Relaxed structures from a DFT study of an O vacancy holding one H in amorphous In-Ga-Zn oxide (In:Ga:Zn = 2:1:2)

They can include metastable forms and reference structures, such as a clean host or a free molecule. Learned potentials proposed many of the starting structures, and made any amorphous part.

A periodic cell (Ga14HIn28O90Zn28, charge +1), relaxed in r2SCAN:
161
Lattice="12.6937 0 0 0 12.6937 0 0 0 12.6937" pbc="T T T"
Zn 12.157 4.345 0.075
O 9.974 0.311 0.178
In 10.411 9.126 0.212
Zn 6.737 9.922 0.255
O 3.898 6.376 0.372
O 8.755 10.51 0.404
Ga 5.672 6.588 0.49
O 6.966 8.028 0.467
O 0.375 12.584 0.567
O 2.783 1.78 1.129
In 2.715 4.786 1.157
Ga 4.62 2.068 1.305
O 2.408 9.028 1.304
In 1.092 10.671 1.257
O 5.798 11.269 1.338
In 11.518 1.15 1.443
O 4.623 3.882 1.55
Ga 9.058 11.955 1.549
In 12.259 7.287 1.713
In 8.117 2.792 1.768
O 11.817 5.145 1.761
O 12.003 9.689 1.773
O 10.067 7.851 1.887
O 7.928 0.73 2.063
O 1.612 6.516 2.084
In 8.192 7.075 2.059
O 6.3 6.152 2.167
In 4.041 10.653 2.322
O 10.138 2.68 2.405
O 5.153 1.028 2.712
O 10.556 12.175 2.715
Ga 2.83 7.821 2.763
O 4.518 8.714 2.763
Ga 6.463 12.303 2.821
O 2.205 11.472 2.894
In 1.963 1.71 3.002
O 2.064 3.812 2.954
Ga 10.643 4.384 2.953
O 8.035 11.261 3.109
O 12.67 1.428 3.155
O 7.15 3.649 3.28
O 9.242 5.56 3.253
In 5.263 4.672 3.431
Zn 11.334 10.44 3.462
In 0.9 5.31 3.724
O 3.781 6.391 3.837
O 12.218 7.051 3.806
O 7.657 8.179 3.758
Zn 10.264 7.251 4.031
In 5.691 7.622 4.049
In 9.244 0.485 4.064
O 5.147 11.485 4.067
O 1.966 8.573 4.341
O 11.839 4.217 4.45
In 8.412 9.904 4.611
Zn 11.974 2.271 4.689
O 10.319 9.134 4.659
Zn 1.85 10.709 4.673
In 4.725 0.849 4.798
O 7.258 0.884 4.807
O 4.947 3.04 4.843
O 2.644 1.14 4.896
Zn 6.935 2.803 4.98
Zn 0.027 8.518 5.032
Zn 8.201 5.438 5.063
O 6.303 5.835 5.072
O 12.56 10.574 5.06
O 10.193 1.901 5.221
O 9.442 11.755 5.629
O 9.919 6.142 5.731
O 1.282 5.647 5.774
In 2.965 7.313 5.757
O 4.911 8.304 5.969
H 0.181 1.694 6.096
O 7.098 10.438 6.115
In 4.976 10.496 6.211
O 2.94 10.819 6.231
O 7.998 3.793 6.275
In 11.876 5.405 6.328
Ga 1.765 1.652 6.431
Zn 4.304 3.8 6.488
Ga 9.543 2.827 6.625
O 11.987 7.599 6.61
In 7.524 12.537 6.603
O 5.312 12.645 6.627
In 11.183 11.111 6.664
O 3.805 5.667 6.857
Zn 5.77 6.675 6.887
O 2.378 3.252 7.115
O 7.868 7.743 7.14
In 9.972 7.691 7.133
O 10.88 3.827 7.392
Ga 2.126 5.072 7.515
O 2.056 8.158 7.5
O 8.538 1.658 7.732
O 5.214 2.594 7.67
Zn 2.063 10.204 7.814
O 10.031 9.684 7.865
O 2.18 0.752 8.005
In 7.787 9.656 8.04
Zn 4.35 0.834 8.072
Zn 0.351 7.603 8.2
O 0.159 10.697 8.153
O 11.111 12.675 8.185
In 6.995 3.402 8.287
O 6.393 5.477 8.303
O 0.526 5.626 8.333
O 8.203 11.793 8.444
O 5.886 10.588 8.534
Zn 0.434 12.576 8.673
Zn 7.896 6.593 8.832
Ga 9.564 0.643 8.955
O 9.912 6.463 8.995
Zn 2.28 2.655 9.16
O 4.65 7.39 9.268
Zn 2.84 7.936 9.271
Zn 11.344 9.97 9.344
In 10.451 4.278 9.378
O 2.931 4.72 9.353
O 3.119 9.931 9.455
O 8.407 4.123 9.648
O 5.454 0.586 9.682
O 0.498 3.215 9.747
O 12.042 8.177 9.745
O 7.31 8.408 9.742
Ga 6.785 12.017 9.703
In 4.877 5.44 9.83
O 10.468 2.11 10.03
In 5.3 9.249 10.01
O 5.75 3.54 10.338
In 1.128 5.209 10.432
O 8.456 0.392 10.51
O 0.43 0.438 10.574
O 3.127 1.904 10.733
Ga 12.207 2.064 10.718
Ga 10.875 6.994 10.661
Ga 4.956 1.973 10.813
O 11.553 5.249 10.922
O 1.95 7.231 10.86
O 10.806 10.582 11.136
Zn 7.355 4.217 11.314
Zn 0.598 8.556 11.268
Zn 2.949 10.499 11.257
O 6.499 11.059 11.268
Zn 7.67 7.509 11.377
Zn 9.195 11.624 11.499
O 6.398 5.931 11.552
O 9.508 7.699 11.622
Zn 12.291 11.693 11.631
Zn 9.32 1.812 11.693
O 1.027 10.322 11.792
O 4.466 9.217 11.9
In 2.041 0.787 12.141
Zn 5.242 12.17 12.341
O 1.361 4.518 12.362
O 11.994 7.703 12.401
Zn 3.071 7.973 12.417
O 5.489 1.434 12.503
O 11.86 2.459 12.482
O 8.416 3.257 12.528
O 3.322 11.882 12.52

A periodic cell (Ga14HIn28O90Zn28, charge +1), relaxed in HSE06:
161
Lattice="12.6937 0 0 0 12.6937 0 0 0 12.6937" pbc="T T T"
Zn 12.172 4.349 0.067
O 9.975 0.328 0.199
In 10.417 9.121 0.207
Zn 6.765 9.941 0.269
O 3.915 6.388 0.396
O 8.786 10.516 0.437
Ga 5.69 6.583 0.488
O 6.967 8.038 0.477
O 0.388 12.565 0.568
O 2.786 1.74 1.16
In 2.706 4.829 1.167
In 1.097 10.645 1.249
Ga 4.611 2.071 1.324
O 2.428 9.022 1.296
In 11.531 1.147 1.433
O 5.79 11.268 1.361
O 4.579 3.88 1.585
Ga 9.073 11.965 1.568
O 11.801 5.171 1.738
In 12.239 7.292 1.715
In 8.149 2.772 1.772
O 12.009 9.683 1.772
O 10.053 7.854 1.868
O 7.943 0.727 2.086
O 1.597 6.533 2.097
In 8.184 7.101 2.077
O 6.314 6.149 2.162
In 4.044 10.646 2.33
O 10.162 2.714 2.377
O 5.179 1.04 2.725
O 10.554 12.182 2.736
Ga 2.823 7.828 2.767
O 4.499 8.727 2.807
Ga 6.469 12.308 2.828
O 2.015 3.848 2.931
Ga 10.639 4.415 2.933
O 2.205 11.411 2.886
In 1.945 1.775 3.01
O 12.672 1.43 3.137
O 8.035 11.269 3.137
O 7.155 3.637 3.254
O 9.238 5.582 3.258
In 5.286 4.671 3.424
Zn 11.319 10.429 3.46
In 0.882 5.338 3.73
O 3.783 6.39 3.832
O 12.201 7.056 3.799
O 7.619 8.199 3.754
Zn 10.254 7.252 4.046
In 5.675 7.607 4.048
In 9.237 0.439 4.099
O 5.137 11.496 4.065
O 11.825 4.236 4.436
O 1.949 8.547 4.351
Zn 11.942 2.285 4.646
O 10.284 9.135 4.641
In 8.388 9.898 4.627
Zn 1.823 10.681 4.667
In 4.719 0.864 4.789
O 7.264 0.872 4.828
O 4.959 3.044 4.837
O 2.649 1.177 4.876
Zn 6.947 2.794 4.956
Zn 0.011 8.504 5.045
Zn 8.204 5.43 5.069
O 6.302 5.833 5.063
O 12.534 10.555 5.076
O 10.178 1.891 5.207
O 9.911 6.149 5.748
O 9.431 11.732 5.658
O 1.258 5.641 5.773
In 2.96 7.31 5.752
O 4.898 8.302 5.954
H 0.189 1.708 6.077
O 7.072 10.439 6.125
In 4.961 10.501 6.119
O 2.938 10.795 6.211
O 8.003 3.78 6.265
In 11.86 5.398 6.322
Ga 1.769 1.66 6.423
Zn 4.302 3.785 6.485
Ga 9.545 2.817 6.618
O 11.966 7.58 6.617
In 7.502 12.528 6.614
O 5.297 12.638 6.606
In 11.176 11.106 6.681
O 3.791 5.665 6.837
Zn 5.733 6.652 6.874
O 2.386 3.255 7.107
O 7.88 7.781 7.142
In 9.967 7.684 7.157
O 10.866 3.836 7.39
Ga 2.122 5.066 7.509
O 2.049 8.136 7.497
O 8.547 1.66 7.727
O 5.236 2.596 7.67
Zn 2.064 10.185 7.802
O 10.032 9.68 7.871
O 2.179 0.763 7.993
Zn 4.388 0.827 8.079
In 7.786 9.674 8.051
Zn 0.344 7.578 8.197
O 0.158 10.702 8.156
O 11.113 12.682 8.17
In 7.006 3.406 8.273
O 6.396 5.47 8.293
O 0.535 5.612 8.336
O 8.202 11.806 8.438
O 5.923 10.606 8.596
Zn 0.434 12.584 8.67
Zn 7.868 6.629 8.816
Ga 9.572 0.647 8.944
O 9.887 6.453 8.998
Zn 2.281 2.647 9.164
O 2.94 4.725 9.344
O 4.659 7.369 9.264
Zn 2.851 7.928 9.263
In 10.43 4.277 9.374
O 3.133 9.918 9.431
Zn 11.347 9.959 9.35
O 8.401 4.08 9.647
O 5.479 0.599 9.699
O 12.034 8.162 9.742
O 7.306 8.407 9.745
Ga 6.799 12.015 9.727
O 0.517 3.217 9.764
In 4.883 5.426 9.815
O 10.487 2.121 10.029
In 5.297 9.228 9.988
O 5.731 3.548 10.346
In 1.141 5.203 10.426
O 8.497 0.383 10.5
O 0.437 0.442 10.576
O 3.127 1.898 10.745
Ga 12.218 2.067 10.721
Ga 10.867 6.985 10.653
Ga 4.951 1.977 10.826
O 11.544 5.244 10.901
O 1.953 7.228 10.851
O 10.821 10.582 11.146
Zn 2.955 10.495 11.234
Zn 7.348 4.207 11.313
Zn 0.588 8.533 11.269
O 6.562 11.104 11.319
Zn 7.674 7.525 11.392
Zn 9.211 11.625 11.523
O 6.41 5.934 11.556
O 9.515 7.72 11.604
Zn 12.324 11.679 11.625
Zn 9.318 1.811 11.678
O 1.044 10.297 11.794
O 4.473 9.22 11.862
In 2.05 0.782 12.154
O 1.374 4.556 12.362
O 11.986 7.7 12.41
Zn 3.093 7.97 12.407
Zn 5.256 12.183 12.356
O 5.475 1.454 12.519
O 11.906 2.453 12.49
O 8.393 3.232 12.533
O 3.338 11.894 12.472

A periodic cell (Ga14HIn28O90Zn28, net moment 1 μB), relaxed in r2SCAN:
161
Lattice="12.6937 0 0 0 12.6937 0 0 0 12.6937" pbc="T T T"
O 10.003 0.391 0.075
Zn 12.202 4.403 0.078
O 3.921 6.305 0.344
In 10.471 9.15 0.277
O 6.964 8.09 0.449
Zn 6.88 10.003 0.358
O 8.83 10.585 0.407
Ga 5.677 6.646 0.473
O 0.408 12.56 0.608
O 2.745 1.703 1.23
In 2.745 4.693 1.18
O 1.965 8.627 1.232
In 1.235 10.594 1.162
In 11.548 1.199 1.297
Ga 4.575 2.011 1.407
O 5.92 11.32 1.441
Ga 9.077 12.083 1.513
O 4.622 3.826 1.647
In 12.488 7.321 1.692
O 7.847 0.768 1.846
In 8.224 2.8 1.85
O 11.881 5.162 1.778
O 12.029 9.839 1.758
O 10.105 7.872 1.933
In 8.215 7.116 2.036
O 6.347 6.141 2.118
O 1.702 6.308 2.179
O 10.312 2.674 2.292
In 4.215 10.766 2.49
O 4.409 8.729 2.623
O 10.652 12.351 2.562
Ga 2.806 7.745 2.739
O 5.148 0.988 2.798
O 2.251 11.305 2.885
In 1.629 1.639 3.003
O 1.982 3.676 2.957
Ga 10.742 4.349 2.973
Ga 6.637 12.449 2.983
O 9.29 5.505 3.189
O 8.245 11.394 3.155
O 7.233 3.66 3.359
Zn 11.728 10.902 3.361
In 5.344 4.679 3.463
O 7.506 8.405 3.525
In 0.919 5.215 3.788
O 3.868 6.382 3.831
O 12.262 6.991 3.761
Zn 10.314 7.148 3.935
In 5.655 7.678 3.976
O 5.249 11.498 4.176
In 9.609 0.413 4.275
O 1.988 8.463 4.336
O 11.92 4.058 4.474
In 8.441 9.911 4.596
O 7.368 0.791 4.696
Zn 1.887 10.512 4.666
In 4.581 0.841 4.827
O 2.499 1.147 4.892
O 4.985 3.01 4.879
O 10.124 8.809 4.938
O 11.72 0.247 4.995
Zn 11.851 2.151 5.03
O 9.868 2.339 5.01
Zn 6.972 2.672 4.983
Zn 8.233 5.308 4.979
O 6.384 5.912 5.006
Zn 12.669 8.408 5.028
O 12.588 10.357 4.982
O 9.933 5.977 5.729
O 9.392 11.655 5.746
O 1.308 5.598 5.805
In 3.012 7.286 5.776
O 4.931 8.309 5.932
O 7.099 10.414 6.125
O 2.975 10.807 6.198
In 5.006 10.483 6.32
O 7.823 3.811 6.353
In 11.879 5.333 6.401
Ga 1.747 1.708 6.486
H 0.195 2.073 6.452
Zn 4.362 3.808 6.511
In 11.344 11.388 6.544
O 5.307 0.004 6.638
O 11.993 7.487 6.616
In 7.508 12.521 6.576
Ga 9.423 2.931 6.652
Zn 5.933 6.706 6.832
O 3.856 5.675 6.875
In 9.936 7.785 6.853
O 7.832 7.74 7.135
O 2.479 3.262 7.156
O 10.845 3.774 7.453
Ga 2.172 5.074 7.535
O 2.044 8.16 7.485
O 8.536 1.632 7.698
O 5.174 2.618 7.778
O 10.027 9.689 7.828
Zn 2.057 10.216 7.774
O 2.214 0.751 8.019
In 7.846 9.683 8.048
Zn 4.346 0.844 8.118
O 0.177 10.757 8.066
Zn 0.337 7.589 8.204
O 11.123 -0.001 8.291
O 0.547 5.608 8.331
In 6.948 3.423 8.359
O 6.425 5.52 8.354
O 5.881 10.583 8.54
O 8.17 11.82 8.462
Zn 0.483 12.584 8.712
Zn 7.942 6.658 8.829
Ga 9.538 0.648 8.958
O 9.888 6.418 9.036
Zn 2.337 2.683 9.182
Zn 2.855 7.987 9.25
Zn 11.307 9.995 9.244
O 4.656 7.435 9.313
In 10.403 4.287 9.43
O 2.956 4.742 9.373
O 3.126 9.982 9.402
O 5.442 0.593 9.734
O 0.526 3.211 9.71
O 8.386 3.97 9.742
O 12.021 8.203 9.728
Ga 6.77 12.02 9.741
O 7.341 8.46 9.754
In 4.889 5.486 9.853
O 10.465 2.118 10.081
In 5.329 9.269 10.074
O 5.712 3.573 10.435
In 1.126 5.208 10.417
O 8.412 0.395 10.522
O 0.461 0.438 10.601
Ga 10.851 7.014 10.633
Ga 12.229 2.065 10.677
O 3.118 1.911 10.774
O 1.905 7.23 10.783
Ga 4.946 1.98 10.873
O 11.566 5.27 10.94
O 10.846 10.579 11.098
Zn 0.575 8.569 11.231
Zn 2.967 10.51 11.213
O 6.426 11.021 11.292
Zn 7.329 4.253 11.389
Zn 7.709 7.558 11.381
O 6.431 5.99 11.546
Zn 9.29 11.659 11.465
Zn 9.195 1.866 11.65
Zn 12.309 11.686 11.626
O 9.542 7.736 11.667
O 1.05 10.334 11.729
O 4.323 9.162 11.894
In 2.054 0.792 12.181
O 1.407 4.577 12.357
O 12.025 7.731 12.43
Zn 2.994 7.851 12.379
Zn 5.232 12.139 12.442
O 12.093 2.496 12.459
O 5.403 1.403 12.566
O 8.418 3.312 12.596
O 3.289 11.828 12.585

A periodic cell (Ga14HIn28O90Zn28, net moment 1 μB), relaxed in HSE06:
161
Lattice="12.6937 0 0 0 12.6937 0 0 0 12.6937" pbc="T T T"
O 9.999 0.399 0.084
Zn 12.208 4.406 0.068
In 10.475 9.142 0.294
O 3.93 6.313 0.371
Zn 6.892 10.019 0.359
O 8.846 10.591 0.42
Ga 5.688 6.638 0.464
O 6.956 8.099 0.456
O 0.417 12.565 0.62
O 2.757 1.676 1.244
In 2.742 4.708 1.187
O 1.946 8.603 1.249
In 1.232 10.576 1.166
In 11.542 1.199 1.285
Ga 4.579 2.014 1.414
O 5.911 11.324 1.448
Ga 9.082 12.088 1.524
O 4.594 3.825 1.671
In 12.526 7.304 1.685
O 12.019 9.873 1.75
In 8.243 2.788 1.84
O 11.879 5.178 1.763
O 7.854 0.767 1.854
O 10.069 7.888 1.934
O 6.359 6.136 2.106
In 8.194 7.137 2.051
O 1.714 6.296 2.209
O 10.321 2.694 2.271
In 4.237 10.754 2.517
O 4.4 8.73 2.645
O 10.644 12.382 2.574
O 5.167 1.004 2.807
Ga 2.81 7.738 2.756
O 1.942 3.682 2.936
O 2.272 11.258 2.87
In 1.655 1.655 3.004
Ga 10.744 4.368 2.955
Ga 6.643 12.456 2.984
O 9.294 5.518 3.184
O 8.245 11.396 3.161
O 7.238 3.649 3.33
Zn 11.733 10.923 3.36
In 5.366 4.68 3.454
O 7.476 8.415 3.533
O 12.266 7.006 3.739
In 0.906 5.211 3.799
O 3.885 6.381 3.841
Zn 10.322 7.168 3.907
In 5.644 7.672 3.982
O 5.259 11.514 4.177
In 9.613 0.4 4.297
O 1.997 8.44 4.358
O 11.904 4.07 4.462
In 8.417 9.916 4.593
O 7.381 0.787 4.708
Zn 1.889 10.495 4.663
In 4.6 0.851 4.824
O 2.523 1.159 4.884
O 5 3.017 4.876
O 10.089 8.815 4.925
O 11.72 0.237 5.001
Zn 11.847 2.152 5.023
O 9.872 2.32 5.016
Zn 6.987 2.675 4.963
Zn 8.249 5.304 4.969
O 6.397 5.911 4.992
Zn 12.684 8.397 5.034
O 12.586 10.35 4.979
O 9.933 5.994 5.73
O 1.273 5.584 5.806
In 3.027 7.291 5.793
O 9.395 11.643 5.752
O 4.936 8.31 5.931
O 7.093 10.415 6.13
O 2.988 10.779 6.193
O 7.837 3.803 6.346
In 5.01 10.488 6.33
H 0.21 2.073 6.442
In 11.858 5.338 6.397
Ga 1.765 1.706 6.48
Zn 4.356 3.807 6.506
In 11.355 11.408 6.535
O 5.314 0.008 6.628
O 11.973 7.486 6.616
In 7.511 12.511 6.572
Ga 9.429 2.92 6.652
Zn 5.966 6.714 6.811
In 9.923 7.809 6.816
O 3.829 5.672 6.869
O 7.832 7.753 7.138
O 2.479 3.262 7.152
O 10.831 3.789 7.455
Ga 2.154 5.066 7.527
O 2.035 8.141 7.492
O 8.546 1.621 7.686
O 5.185 2.631 7.779
O 9.999 9.668 7.842
Zn 2.049 10.199 7.767
O 2.215 0.757 8.012
Zn 4.372 0.849 8.118
In 7.839 9.686 8.055
O 0.168 10.769 8.051
Zn 0.321 7.567 8.202
O 11.116 -0.001 8.281
In 6.951 3.435 8.339
O 6.425 5.519 8.344
O 0.543 5.597 8.335
O 5.877 10.572 8.544
O 8.147 11.821 8.455
Zn 0.476 12.593 8.712
Zn 7.932 6.678 8.826
Ga 9.539 0.648 8.95
O 9.858 6.388 9.066
Zn 2.334 2.687 9.191
Zn 11.297 9.987 9.238
O 4.654 7.422 9.341
Zn 2.858 7.984 9.257
In 10.383 4.283 9.433
O 2.952 4.748 9.368
O 3.126 9.975 9.388
O 5.456 0.604 9.741
O 0.536 3.214 9.732
O 8.375 3.922 9.734
O 12.006 8.191 9.73
Ga 6.769 12.018 9.745
In 4.887 5.475 9.829
O 7.331 8.465 9.759
O 10.477 2.125 10.08
In 5.322 9.261 10.068
O 5.688 3.585 10.44
In 1.13 5.209 10.415
O 8.438 0.375 10.51
O 0.461 0.442 10.606
Ga 10.832 7.005 10.622
Ga 12.233 2.069 10.686
O 3.117 1.906 10.783
O 1.892 7.231 10.785
Ga 4.94 1.986 10.878
O 11.559 5.268 10.929
O 10.866 10.582 11.099
Zn 0.551 8.556 11.236
Zn 2.959 10.502 11.201
O 6.426 11.029 11.294
Zn 7.319 4.245 11.378
Zn 7.715 7.578 11.397
O 6.446 5.993 11.546
Zn 9.316 11.655 11.479
Zn 9.189 1.86 11.634
Zn 12.335 11.679 11.635
O 9.552 7.756 11.663
O 1.058 10.314 11.748
O 4.312 9.159 11.872
In 2.057 0.792 12.19
O 1.414 4.611 12.361
Zn 2.996 7.841 12.382
Zn 5.227 12.146 12.446
O 12.109 2.493 12.467
O 12.021 7.735 12.461
O 3.291 11.845 12.539
O 5.398 1.416 12.57
O 8.395 3.289 12.592

A periodic cell (Ga14HIn28O90Zn28, charge -1), relaxed in r2SCAN:
161
Lattice="12.6937 0 0 0 12.6937 0 0 0 12.6937" pbc="T T T"
Zn 12.172 4.341 0.066
O 10.01 0.343 0.18
In 10.427 9.143 0.21
Zn 6.759 9.956 0.25
O 3.908 6.396 0.372
O 8.748 10.539 0.395
Ga 5.679 6.642 0.482
O 6.983 8.058 0.46
O 0.389 12.579 0.536
O 2.768 1.777 1.164
In 2.736 4.798 1.154
In 1.105 10.67 1.236
Ga 4.602 2.069 1.303
O 2.392 9.006 1.294
O 5.793 11.282 1.325
In 11.562 1.153 1.442
O 4.646 3.886 1.531
Ga 9.066 11.981 1.552
In 12.263 7.244 1.681
O 12.011 9.691 1.742
In 8.073 2.765 1.773
O 11.793 5.089 1.767
O 7.859 0.709 1.894
O 10.089 7.829 1.855
O 6.325 6.161 2.143
O 1.623 6.501 2.084
In 8.218 7.069 2.062
In 4.071 10.658 2.352
O 10.065 2.607 2.489
O 5.205 1.067 2.709
Ga 2.849 7.814 2.744
O 4.544 8.706 2.721
O 10.589 12.174 2.698
Ga 6.506 12.331 2.797
O 2.225 11.444 2.883
O 2.128 3.854 2.964
Ga 10.66 4.308 3.01
In 1.928 1.762 3.055
O 8.062 11.287 3.086
O 12.621 1.564 3.163
O 7.166 3.686 3.282
O 9.279 5.55 3.268
In 5.279 4.689 3.421
Zn 11.364 10.406 3.445
In 0.908 5.301 3.742
O 7.668 8.228 3.719
O 3.836 6.395 3.818
O 12.247 7.055 3.774
Zn 10.3 7.218 4.028
In 5.723 7.645 4.039
In 9.469 0.606 4.09
O 5.198 11.508 4.053
O 2.026 8.557 4.328
O 11.856 4.253 4.482
O 10.327 9.102 4.604
In 8.468 9.948 4.584
O 7.446 0.941 4.745
Zn 1.876 10.719 4.684
In 4.714 0.862 4.774
O 4.99 3.064 4.839
O 2.685 1.154 4.887
Zn 12.307 2.303 5.002
Zn 6.962 2.813 4.977
Zn 0.073 8.496 5.009
O 12.617 10.485 4.988
Zn 8.242 5.44 5.073
O 6.353 5.859 5.066
O 10.422 1.937 5.315
O 9.534 11.804 5.618
O 1.336 5.69 5.775
O 9.944 6.157 5.754
In 3.011 7.33 5.754
O 4.958 8.333 5.951
O 7.163 10.483 6.09
In 5.041 10.53 6.249
O 3.002 10.807 6.224
Ga 1.58 1.842 6.319
O 8.066 3.779 6.272
In 11.925 5.418 6.363
Zn 4.326 3.814 6.483
In 7.615 12.58 6.547
O 5.398 0.009 6.589
Ga 9.629 2.84 6.646
O 12.024 7.598 6.594
H 12.498 0.063 6.713
In 11.35 11.285 6.661
O 3.874 5.712 6.86
Zn 5.821 6.7 6.876
O 2.467 3.329 7.146
In 10.006 7.748 7.104
O 7.88 7.776 7.13
O 10.91 3.879 7.449
Ga 2.181 5.131 7.535
O 2.097 8.151 7.505
O 5.298 2.624 7.639
O 8.638 1.649 7.743
O 10.039 9.737 7.772
Zn 2.12 10.203 7.811
O 2.219 0.879 7.908
Zn 4.306 0.905 7.971
In 7.827 9.702 8.019
Zn 0.352 7.704 8.208
O 0.261 10.616 8.224
In 7.052 3.431 8.278
O 6.449 5.503 8.309
O 0.566 5.695 8.338
O 5.865 10.568 8.47
O 8.126 11.842 8.457
Zn 0.496 12.578 8.507
O 10.979 12.283 8.739
Zn 7.925 6.658 8.822
O 9.915 6.487 8.988
Ga 9.504 0.6 9.06
Zn 2.242 2.629 9.1
O 4.692 7.407 9.27
Zn 2.873 7.932 9.273
Zn 11.281 10.167 9.311
In 10.46 4.295 9.421
O 2.957 4.793 9.375
O 3.18 9.93 9.457
O 5.366 0.598 9.64
O 0.483 3.244 9.738
O 8.423 4.104 9.684
O 11.979 8.268 9.717
O 7.346 8.464 9.743
Ga 6.699 12.037 9.673
In 4.912 5.455 9.821
In 5.316 9.27 10.013
O 10.46 2.124 10.062
O 5.761 3.55 10.338
In 1.137 5.229 10.424
O 0.495 0.451 10.505
O 8.369 0.406 10.587
Ga 10.879 7.038 10.638
O 3.092 1.998 10.747
Ga 12.219 2.04 10.687
Ga 4.92 1.994 10.783
O 1.929 7.268 10.845
O 11.564 5.287 10.929
Zn 0.56 8.603 11.206
O 10.826 10.564 11.226
O 6.414 11.047 11.219
Zn 7.35 4.225 11.333
Zn 2.97 10.502 11.252
Zn 7.679 7.533 11.369
O 6.408 5.955 11.55
Zn 9.25 11.662 11.506
Zn 12.342 11.708 11.54
O 9.514 7.691 11.637
Zn 9.313 1.831 11.723
O 1.056 10.33 11.777
O 4.463 9.192 11.905
In 2.039 0.824 12.136
Zn 5.231 12.191 12.34
O 1.37 4.563 12.364
O 12.015 7.704 12.38
Zn 3.04 7.974 12.401
O 5.451 1.451 12.477
O 11.927 2.45 12.469
O 3.316 11.911 12.49
O 8.435 3.299 12.555

A periodic cell (Ga14HIn28O90Zn28, charge -1), relaxed in HSE06:
161
Lattice="12.6937 0 0 0 12.6937 0 0 0 12.6937" pbc="T T T"
Zn 12.191 4.35 0.063
O 10.026 0.362 0.191
In 10.439 9.142 0.207
Zn 6.795 9.987 0.27
O 3.929 6.377 0.36
O 8.775 10.561 0.42
Ga 5.695 6.639 0.468
O 6.976 8.078 0.462
O 0.408 12.563 0.554
O 2.777 1.742 1.193
In 2.735 4.818 1.162
In 1.132 10.639 1.221
Ga 4.601 2.071 1.323
O 2.297 8.908 1.26
In 11.58 1.164 1.444
O 5.811 11.302 1.354
O 4.619 3.883 1.566
Ga 9.09 12.008 1.562
O 11.793 5.133 1.744
In 12.278 7.263 1.677
O 12.016 9.701 1.728
In 8.127 2.778 1.778
O 10.077 7.84 1.837
O 7.89 0.732 1.916
O 6.343 6.163 2.125
O 1.619 6.479 2.109
In 8.21 7.106 2.074
O 10.115 2.674 2.419
In 4.131 10.695 2.433
O 5.221 1.076 2.728
Ga 2.825 7.819 2.738
O 4.503 8.727 2.721
O 10.597 12.194 2.714
Ga 6.537 12.37 2.818
O 2.249 11.363 2.875
O 2.097 3.87 2.95
Ga 10.67 4.353 2.984
In 1.927 1.807 3.066
O 8.093 11.329 3.124
O 12.638 1.551 3.155
O 7.182 3.682 3.265
O 9.279 5.58 3.265
In 5.309 4.696 3.414
Zn 11.36 10.392 3.436
In 0.897 5.309 3.748
O 7.605 8.278 3.685
O 3.855 6.402 3.807
O 12.241 7.067 3.76
Zn 10.305 7.226 4.032
In 5.69 7.651 4.024
In 9.453 0.53 4.134
O 5.235 11.533 4.079
O 2.019 8.527 4.341
O 11.848 4.269 4.468
O 10.286 9.112 4.579
In 8.436 9.944 4.595
Zn 1.863 10.675 4.685
In 4.716 0.872 4.783
O 7.444 0.924 4.767
O 5.007 3.071 4.834
O 2.697 1.174 4.874
Zn 12.278 2.291 4.976
Zn 6.976 2.805 4.955
O 6.362 5.874 5.042
Zn 0.068 8.474 5.025
O 12.604 10.454 4.991
Zn 8.251 5.431 5.066
O 10.38 1.949 5.266
O 9.518 11.782 5.665
O 1.32 5.684 5.771
O 9.94 6.165 5.762
In 3.012 7.322 5.752
O 4.95 8.33 5.94
O 7.149 10.483 6.106
O 3.014 10.781 6.213
Ga 1.576 1.839 6.316
O 8.064 3.768 6.27
In 5.04 10.525 6.287
In 11.912 5.406 6.355
Zn 4.318 3.797 6.477
O 5.388 0.01 6.593
Ga 9.624 2.826 6.636
O 12.005 7.575 6.601
In 7.595 12.572 6.567
H 12.444 0.063 6.651
In 11.35 11.276 6.668
O 3.861 5.705 6.841
Zn 5.808 6.682 6.849
O 2.466 3.321 7.143
In 10.002 7.733 7.129
O 7.891 7.801 7.132
O 10.891 3.879 7.442
Ga 2.175 5.118 7.527
O 2.089 8.129 7.5
O 5.305 2.629 7.648
O 8.652 1.633 7.732
O 10.041 9.725 7.778
Zn 2.113 10.182 7.801
O 2.2 0.878 7.907
Zn 4.321 0.904 7.991
In 7.835 9.711 8.028
Zn 0.348 7.664 8.207
O 0.26 10.631 8.214
In 7.049 3.443 8.259
O 6.442 5.503 8.299
O 0.563 5.668 8.328
O 5.87 10.564 8.482
O 8.113 11.842 8.465
Zn 0.484 12.58 8.533
O 10.984 12.289 8.742
Zn 7.894 6.689 8.813
O 9.888 6.478 8.994
Ga 9.513 0.603 9.058
Zn 2.233 2.618 9.107
O 4.702 7.396 9.284
Zn 2.888 7.931 9.265
Zn 11.287 10.159 9.311
In 10.439 4.294 9.411
O 2.958 4.803 9.363
O 3.191 9.925 9.43
O 5.384 0.608 9.658
O 8.413 4.064 9.669
O 11.973 8.253 9.709
O 7.34 8.476 9.743
Ga 6.704 12.036 9.696
O 0.492 3.246 9.752
In 4.909 5.449 9.809
In 5.313 9.264 10.01
O 10.471 2.134 10.07
O 5.733 3.563 10.351
In 1.145 5.221 10.415
O 0.495 0.463 10.526
O 8.394 0.393 10.585
Ga 10.873 7.032 10.633
Ga 12.225 2.049 10.7
O 3.09 1.985 10.756
Ga 4.913 1.999 10.8
O 1.915 7.258 10.816
O 11.551 5.282 10.904
Zn 0.55 8.586 11.208
Zn 2.966 10.49 11.233
O 10.846 10.564 11.233
O 6.413 11.051 11.236
Zn 7.342 4.223 11.32
Zn 7.687 7.561 11.381
O 6.432 5.967 11.543
Zn 9.288 11.671 11.524
O 9.523 7.725 11.617
Zn 12.365 11.706 11.561
Zn 9.305 1.832 11.715
O 1.063 10.315 11.769
O 4.432 9.182 11.871
In 2.044 0.821 12.155
O 1.387 4.593 12.359
O 12.007 7.698 12.386
Zn 3.038 7.94 12.387
Zn 5.223 12.19 12.36
O 5.435 1.457 12.492
O 11.975 2.452 12.482
O 8.404 3.281 12.549
O 3.314 11.915 12.452
